Relaxed structures: Fm-3m Al(100) on Pm-3m PrMg(100)

2 cells of Al(100) on 1 of PrMg(100), with [010] along [010]; the film is strained by −1.7% and −1.7% in the plane and +2.1% along its normal. The learned potential PET-MAD placed the film on the substrate, for up to three pairs of terminations. DFT then relaxed up to 6 Å on each side of the interface, with the rest of the substrate held and the rest of the film rigid, and the same atoms of each slab alone.

The interface (12 Al, 3 Mg and 3 Pr atoms), relaxed in r2SCAN+rVV10:
18
Lattice="3.9095 0 0 0 3.9095 0 0 0 36" pbc="T T F"
Mg 1.957 1.947 6.507
Pr 0 3.906 8.541
Mg 1.955 1.95 10.56
Pr 0.002 0 12.523
Mg 1.958 1.961 14.529
Pr 0.005 0.012 16.652
Al 1.961 0.019 19.216
Al 0.007 1.973 19.216
Al 0.007 0.021 21.255
Al 1.962 1.976 21.258
Al 1.962 0.023 23.277
Al 0.008 1.977 23.277
Al 0.008 0.023 25.351
Al 1.962 1.978 25.351
Al 1.962 0.023 27.394
Al 0.007 1.977 27.394
Al 0.009 0.021 29.449
Al 1.963 1.976 29.449

The slab of Pm-3m PrMg(100) alone (3 Mg and 3 Pr atoms), relaxed in r2SCAN+rVV10:
6
Lattice="3.9095 0 0 0 3.9095 0 0 0 23.04" pbc="T T F"
Mg 1.957 1.947 6.546
Pr 0 3.906 8.58
Mg 1.955 1.95 10.6
Pr 0 3.906 12.581
Mg 1.955 1.952 14.518
Pr 0.001 3.907 16.408

The strained slab of Fm-3m Al(100) alone (12 Al atoms), relaxed in r2SCAN+rVV10:
12
Lattice="3.9095 0 0 0 3.9095 0 0 0 24" pbc="T T F"
Al 1.964 0.031 6.894
Al 0.01 1.986 6.894
Al 0.009 0.031 8.929
Al 1.964 1.986 8.929
Al 1.964 0.031 10.953
Al 0.009 1.985 10.953
Al 0.008 0.031 13.019
Al 1.963 1.985 13.019
Al 1.962 0.03 15.062
Al 0.008 1.985 15.062
Al 0.009 0.029 17.117
Al 1.964 1.983 17.117

The interface (12 Al, 3 Mg and 3 Pr atoms), relaxed in r2SCAN+rVV10:
18
Lattice="3.9095 0 0 0 3.9095 0 0 0 34.56" pbc="T T F"
Pr 3.906 3.908 6.584
Mg 1.954 1.954 8.466
Pr 3.905 0.001 10.469
Mg 1.953 1.958 12.472
Pr 3.909 0.006 14.357
Mg 1.955 1.961 15.874
Al 1.956 0.008 17.866
Al 0.001 1.963 17.866
Al 0.002 0.01 19.899
Al 1.957 1.964 19.885
Al 1.957 0.01 21.922
Al 0.002 1.965 21.922
Al 0.003 0.011 24.031
Al 1.957 1.965 24.031
Al 1.957 0.01 26.074
Al 0.002 1.965 26.074
Al 0.004 0.009 28.128
Al 1.958 1.963 28.128

The slab of Pm-3m PrMg(100) alone (3 Mg and 3 Pr atoms), relaxed in r2SCAN+rVV10:
6
Lattice="3.9095 0 0 0 3.9095 0 0 0 23.04" pbc="T T F"
Pr 3.906 3.908 6.547
Mg 1.954 1.954 8.428
Pr 3.905 0.001 10.432
Mg 1.952 1.955 12.419
Pr 3.908 0 14.401
Mg 1.953 1.954 16.441
